Relaxed surfaces of BaZn11 (I41/amd)

Miller indices refer to the conventional cell with roughly a = 10.7 Å, c = 6.9 Å. A slab's termination, or an adsorbate's site, needn't be the most stable one. Unless it was free, the lattice is the bulk crystal's, which may come from another functional.

A (112) slab (8 Ba and 88 Zn atoms), relaxed in r2SCAN with the first 34 atoms held:
96
Lattice="8.319 0 0 0 15.1372 0 0 0 27.6065" pbc="T T F"
Zn 0.814 6.951 11.584
Zn 4.974 8.186 11.584
Zn 6.309 3.784 11.703
Zn 2.15 11.353 11.703
Zn 3.485 0.618 11.823
Zn 7.645 14.52 11.823
Zn 0.468 4.402 12.344
Zn 4.627 10.735 12.344
Zn 6.686 6.304 12.365
Zn 2.527 8.833 12.365
Zn 2.18 2.52 13.125
Zn 6.34 12.617 13.125
Zn 1.433 0 13.274
Zn 5.593 0 13.274
Zn 7.672 1.892 13.274
Ba 3.513 5.676 13.274
Ba 7.672 9.461 13.274
Zn 3.513 13.245 13.274
Zn 4.846 2.52 13.424
Zn 0.686 12.617 13.424
Zn 6.558 4.402 14.205
Zn 0.34 6.304 14.183
Zn 4.499 8.833 14.183
Zn 2.399 10.735 14.205
Zn 3.541 0.618 14.726
Zn 7.7 14.52 14.726
Zn 0.717 3.784 14.845
Zn 4.876 11.353 14.845
Zn 6.212 6.951 14.964
Zn 2.052 8.186 14.964
Zn 1.093 1.265 15.507
Zn 3.194 3.167 15.485
Zn 7.354 11.97 15.485
Zn 5.253 13.873 15.507
Zn 3.224 6.26 8.004
Zn 7.384 8.877 8.004
Zn 1.193 4.876 8.088
Zn 5.352 10.261 8.088
Zn 3.533 3.783 8.533
Zn 7.692 11.354 8.533
Zn 6.555 0.566 8.628
Zn 0.847 7.264 8.629
Zn 5.006 7.873 8.629
Zn 2.395 14.572 8.628
Zn 4.087 1.281 9.032
Zn 8.247 13.857 9.032
Zn 5.953 3.164 9.14
Zn 1.793 11.974 9.14
Zn 7.625 5.07 9.749
Zn 3.466 10.067 9.749
Ba 0.816 1.96 9.95
Ba 4.975 13.177 9.95
Zn 4.994 5.615 10.048
Zn 0.835 9.522 10.048
Zn 2.9 7.538 10.213
Zn 7.06 7.599 10.213
Zn 2.146 5.011 10.481
Zn 6.305 10.126 10.481
Zn 3.853 3.131 11.049
Zn 8.013 12.007 11.049
Zn 5.933 1.289 11.114
Zn 1.773 13.848 11.114
Zn 4.911 5.056 16.26
Zn 0.752 10.081 16.26
Zn 0.061 7.524 16.394
Zn 4.221 7.613 16.394
Ba 6.213 1.923 16.462
Zn 2.114 5.644 16.506
Zn 6.274 9.493 16.506
Ba 2.053 13.214 16.462
Zn 7.597 5.054 16.632
Zn 3.437 10.083 16.632
Zn 3.017 1.244 17.258
Zn 7.177 13.893 17.258
Zn 1.027 3.245 17.354
Zn 5.187 11.893 17.354
Zn 6.339 7 17.944
Zn 2.18 8.138 17.944
Zn 0.527 0.655 18.141
Zn 3.485 3.778 18.093
Zn 7.644 11.36 18.093
Zn 4.687 14.482 18.141
Zn 3.92 6.25 18.552
Zn 8.08 8.888 18.552
Zn 5.913 4.489 18.774
Zn 1.753 10.649 18.774
Zn 4.566 1.763 19.406
Zn 7.596 2.654 19.407
Zn 3.436 12.483 19.407
Zn 0.407 13.374 19.406
Zn 6.716 0.212 19.456
Zn 2.557 14.925 19.456
Zn 1.955 2.304 19.625
Zn 6.115 12.833 19.625
Ba 0.707 5.71 19.766
Ba 4.867 9.427 19.766

A (301) slab (8 Ba and 88 Zn atoms), relaxed in r2SCAN with the first 35 atoms held:
96
Lattice="10.7036 0 0 5.3518 11.6596 0 0 0 28.8755" pbc="T T F"
Ba 13.38 10.893 12.259
Zn 6.697 4.482 12.473
Zn 9.359 4.482 12.473
Zn 2.676 5.83 12.655
Zn 6.697 7.178 12.836
Zn 9.359 7.178 12.836
Ba 2.676 0.767 13.051
Zn 4.007 7.97 13.245
Zn 12.049 7.97 13.245
Zn 5.809 9.911 13.249
Zn 10.246 9.911 13.249
Zn 8.028 2.301 13.843
Zn 4.894 5.609 14.054
Zn 11.161 5.609 14.054
Zn 5.352 3.068 14.24
Zn 10.704 3.068 14.24
Zn 8.028 8.898 14.24
Zn 5.809 0.527 14.425
Zn 10.246 0.527 14.425
Zn 2.676 3.835 14.636
Zn 5.809 7.884 15.23
Zn 10.246 7.884 15.23
Zn 12.049 9.825 15.234
Zn 14.71 9.825 15.234
Ba 8.028 5.368 15.428
Zn 6.697 10.618 15.643
Zn 9.359 10.618 15.643
Zn 8.028 0.306 15.825
Zn 1.345 1.653 16.006
Zn 4.007 1.653 16.006
Ba 13.38 6.902 16.221
Zn 6.697 2.446 16.415
Zn 9.359 2.446 16.415
Zn 4.894 4.387 16.419
Zn 11.161 4.387 16.419
Zn 13.38 8.259 8.205
Ba 2.676 4.777 8.762
Zn 4.886 7.57 8.909
Zn 11.169 7.57 8.909
Zn 6.745 9.331 9.054
Zn 9.31 9.331 9.054
Zn 12.05 10.182 9.167
Zn 14.709 10.182 9.167
Ba 8.028 6.166 9.575
Zn 6.664 1.146 9.691
Zn 9.391 1.146 9.691
Zn 8.028 11.412 9.671
Zn 1.351 1.85 10.035
Zn 4.001 1.85 10.035
Zn 5.717 3.636 10.138
Zn 10.339 3.636 10.138
Zn 13.38 7.7 10.824
Zn 5.76 11.184 10.761
Zn 10.295 11.184 10.761
Zn 8.028 2.836 11.026
Zn 4.912 6.027 11.087
Zn 11.144 6.027 11.087
Zn 5.321 8.642 11.141
Zn 10.734 8.642 11.141
Zn 8.028 9.291 11.587
Zn 5.817 1.742 12.128
Zn 10.239 1.742 12.128
Zn 3.968 3.711 12.067
Zn 12.088 3.711 12.067
Zn 8.028 8.483 17
Zn 5.871 0.085 17.285
Zn 10.185 0.085 17.285
Zn 2.676 3.424 17.389
Zn 5.316 9.202 17.409
Zn 10.74 9.202 17.409
Zn 5.727 6.621 17.579
Zn 10.329 6.621 17.579
Zn 13.38 9.961 18.012
Zn 4.928 2.428 18.341
Zn 11.128 2.428 18.341
Zn 6.728 4.259 18.314
Zn 9.327 4.259 18.314
Ba 8.028 11.469 18.684
Zn 8.028 6.457 18.8
Zn 3.956 5.068 19.041
Zn 12.1 5.068 19.041
Zn 3.981 7.82 19.265
Zn 12.074 7.82 19.265
Zn 6.653 8.462 19.595
Zn 9.403 8.462 19.595
Zn 5.093 10.502 19.69
Zn 10.962 10.502 19.69
Ba 8.028 1.284 19.788
Zn 2.676 2.933 20.107
Zn 5.854 6.145 20.316
Zn 10.201 6.145 20.316
Zn 5.569 3.646 20.627
Zn 10.486 3.646 20.627
Zn 4.849 1.241 20.664
Zn 11.206 1.241 20.664
Zn 8.028 4.576 20.764

A (411) slab (10 Ba and 110 Zn atoms), relaxed in r2SCAN with the first 45 atoms held:
120
Lattice="12.7381 0 0 1.1189 12.7803 0 0 0 27.7392" pbc="T T F"
Zn 8.741 6.521 11.632
Zn 9.32 3.944 11.843
Ba 10.022 0.659 11.892
Zn 11.485 5.877 11.929
Zn 12.874 8.214 11.859
Zn 6.695 10.34 11.856
Zn 6.369 0 12.196
Zn 7.162 2.44 12.536
Zn 0.983 4.566 12.533
Zn 2.372 6.904 12.463
Zn 4.537 8.836 12.549
Ba 3.835 12.122 12.5
Zn 5.116 6.26 12.76
Zn 0.31 1.76 12.85
Zn 10.423 8.156 12.863
Zn 9.268 10.804 13.107
Zn 5.057 3.755 13.411
Zn 11.426 3.755 13.411
Zn 7.353 4.949 13.364
Zn 11.985 10.146 13.411
Zn 2.761 2.561 13.458
Zn 1.963 9.487 13.715
Zn 9.803 5.751 13.972
Zn 13.547 12.135 13.959
Zn 4.997 1.251 14.062
Zn 9.13 2.944 14.289
Zn 2.951 5.071 14.286
Ba 7.397 8.169 14.322
Zn 6.695 11.455 14.273
Zn 7.741 0.607 14.359
Zn 3.744 7.511 14.626
Zn 11.366 1.634 14.893
Ba 12.83 6.852 14.93
Zn 0.793 3.567 14.979
Zn 4.537 9.951 14.966
Zn 11.097 12.077 14.963
Zn 1.372 0.99 15.19
Zn 6.679 2.886 15.293
Zn 10.423 9.27 15.28
Zn 5.525 5.535 15.537
Zn 8.241 4.876 15.841
Zn 2.431 11.266 15.841
Zn 8.801 11.266 15.841
Zn 4.727 12.46 15.794
Zn 12.874 10.072 15.888
Zn 4.009 5.973 8.186
Zn 11.319 3.712 8.294
Zn 7.802 12.38 8.299
Zn 11.328 1.297 8.627
Zn 0.829 2.538 8.615
Zn 5.743 7.842 8.582
Zn 2.983 8.585 8.58
Zn 9.117 0.173 8.666
Zn 5.021 1.571 8.758
Zn 3.32 3.441 8.828
Zn 8.309 7.444 9.105
Zn 7.194 9.896 9.091
Ba 0.916 5.937 9.186
Zn 12.504 11.662 9.154
Zn 2.733 0.727 9.33
Zn 9.323 2.789 9.446
Zn 13.216 9.28 9.385
Zn 2.491 11.114 9.417
Zn 10.027 5.36 9.623
Ba 6.502 4.582 9.728
Zn 4.754 9.84 9.961
Zn 5.929 12.104 9.971
Zn 7.213 1.381 10.109
Zn 10.886 7.737 10.063
Zn 0.375 0.558 10.313
Zn 8.919 11.453 10.382
Zn 4.118 7.057 10.532
Zn 11.13 10.171 10.827
Zn 11.929 3.343 10.882
Zn 1.901 2.643 10.993
Zn 6.509 7.798 11.121
Zn 2.453 9.066 11.124
Zn 8.806 9.052 11.111
Zn 4.61 2.035 11.338
Zn 3.444 4.631 11.418
Zn 13.548 11.029 11.567
Zn 10.959 4.208 16.059
Zn 6.036 0.454 16.399
Zn 9.768 6.906 16.375
Zn 2.348 8.788 16.476
Zn 2.962 6.168 16.637
Ba 3.634 2.92 16.751
Zn 5.112 8.106 16.846
Zn 6.44 10.467 16.8
Zn 13.077 12.552 16.809
Zn 12.737 2.223 16.991
Zn 7.312 6.822 17.347
Zn 8.641 9.187 17.331
Zn 10.924 11.012 17.348
Ba 9.084 1.599 17.489
Zn 0.781 4.678 17.501
Zn 6.773 3.931 17.721
Zn 11.436 8.522 17.739
Zn 3.976 10.367 17.843
Zn 1.728 0.201 17.98
Zn 11.472 6.052 18.171
Zn 0.987 7.163 18.245
Zn 5.057 5.997 18.349
Zn 9.277 4.842 18.377
Zn 5.474 12.322 18.379
Zn 8.208 11.748 18.538
Zn 5.951 1.464 18.828
Zn 3.316 7.882 18.764
Zn 11.502 3.595 18.861
Zn 2.756 5.187 19.11
Zn 9.301 7.356 19.109
Zn 11.894 1.002 19.217
Zn 1.262 2.732 19.224
Zn 9.879 9.867 19.503
Ba 0.992 10.346 19.458
Zn 3.488 1.635 19.617
Zn 5.121 3.823 19.675
Zn 7.236 5.567 19.7
Zn 10.996 12.065 19.752
Ba 6.41 9.03 19.979

A (111) slab (10 Ba and 110 Zn atoms), relaxed in r2SCAN with the first 54 atoms held:
120
Lattice="12.7381 0 0 -3.744 12.1754 0 0 0 30.0162" pbc="T T F"
Zn 0.25 1.388 12.349
Zn 10.537 2.394 12.343
Zn 7.773 6.02 12.457
Ba -0.468 12.108 12.457
Zn 3.494 7.596 12.572
Zn 1.813 9.643 12.565
Zn 6.135 1.745 13.008
Zn 8.182 8.839 13.001
Zn 1.872 3.322 13.095
Zn 8.241 3.322 13.095
Zn 10.347 4.899 13.182
Zn 4.557 9.981 13.189
Zn -1.813 9.177 13.625
Zn 9.244 11.223 13.618
Zn 8.709 0.624 13.733
Ba 0.468 6.712 13.733
Zn 5.945 4.25 13.847
Zn 3.494 5.256 13.841
Zn -0.424 3.446 14.284
Zn 2.391 11.58 14.277
Zn 11.426 0.97 14.37
Zn 9.554 7.057 14.37
Zn 3.978 2.534 14.464
Zn 6.793 10.669 14.457
Zn 2.875 8.858 14.9
Zn 0.424 9.864 14.893
Zn 1.404 1.315 15.008
Ba 5.901 7.403 15.008
Zn 9.863 2.891 15.123
Zn 8.182 4.938 15.116
Zn 1.813 4.134 15.552
Zn 8.76 9.215 15.559
Zn -1.872 10.793 15.646
Zn 4.497 10.793 15.646
Zn 3.978 0.194 15.733
Zn 10.926 5.276 15.739
Zn 4.557 4.472 16.176
Zn 2.875 6.518 16.169
Ba 6.837 2.007 16.283
Zn -1.404 8.094 16.283
Zn 9.863 0.551 16.391
Zn 8.57 11.721 16.398
Zn 8.76 6.876 16.828
Zn 2.201 10.917 16.834
Zn 3.185 2.352 16.921
Zn 1.313 8.44 16.921
Zn 0.424 5.964 17.008
Zn 6.603 10.005 17.015
Zn 6.793 5.159 17.444
Zn 9.244 4.153 17.451
Ba -0.468 2.698 17.559
Zn 4.029 8.786 17.559
Zn 1.813 0.233 17.667
Zn -0.25 10.362 17.674
Zn -0.518 6.537 8.157
Ba 4.276 3.917 8.452
Zn 1.887 6.462 8.554
Zn 0.468 8.767 8.581
Zn 0.579 4.342 9.222
Zn 3.555 0.694 9.393
Zn -2.123 8.049 9.391
Zn 5.905 8.372 9.351
Zn -1.128 10.499 9.415
Ba 9.667 4.522 9.63
Zn 3.989 6.906 9.804
Zn 6.597 6.022 9.852
Zn 0.99 0.198 9.952
Zn -0.589 2.132 9.969
Zn 1.48 10.739 9.978
Zn 5.763 1.373 10.34
Zn 8.221 7.95 10.415
Zn 3.869 9.505 10.497
Zn 1.985 2.579 10.551
Zn -0.358 6.377 10.691
Zn 1.762 7.913 10.678
Ba 6.809 11.395 10.846
Zn 6.637 3.74 10.99
Zn 8.242 1.686 11.19
Zn 2.322 5.225 11.157
Zn -2.888 9.917 11.189
Zn -0.461 8.913 11.428
Zn -0.239 4.067 11.738
Zn 3.226 11.712 11.705
Zn 4.18 3.203 11.85
Zn 5.056 5.68 11.866
Zn 10.229 7.188 11.901
Zn 5.971 8.155 11.89
Zn 4.5 6.082 18.106
Zn 6.613 7.691 18.143
Zn 4.475 11.443 18.16
Zn 4.542 0.561 18.273
Zn 2.381 4.512 18.254
Zn 10.802 6.136 18.294
Zn 7.176 12.003 18.632
Zn 9.242 1.788 18.662
Zn 4.827 3.366 18.939
Zn -0.201 7.941 18.855
Zn 2.222 7.025 19.029
Ba 9.492 9.432 19.106
Zn 6.796 1.076 19.333
Zn 7.575 3.63 19.341
Zn 2.427 2.217 19.499
Zn 8.531 6.093 19.542
Zn 0.179 5.473 19.603
Zn 5.831 9.851 19.739
Zn 10.405 4.172 20.037
Zn -0.962 11.815 19.999
Zn 4.459 7.684 20.057
Zn 5.926 5.528 20.237
Zn 0.483 0.545 20.291
Ba 2.051 10.139 20.433
Zn 0.243 3.172 20.564
Zn 10.93 1.667 20.723
Zn 6.932 7.771 20.704
Zn 4.525 1.377 20.789
Zn 5.043 12.163 20.757
Zn 7.455 11.338 21.099
Zn 6.054 3.353 21.411
Zn 8.742 2.67 21.455
Zn 6.843 1.115 21.89
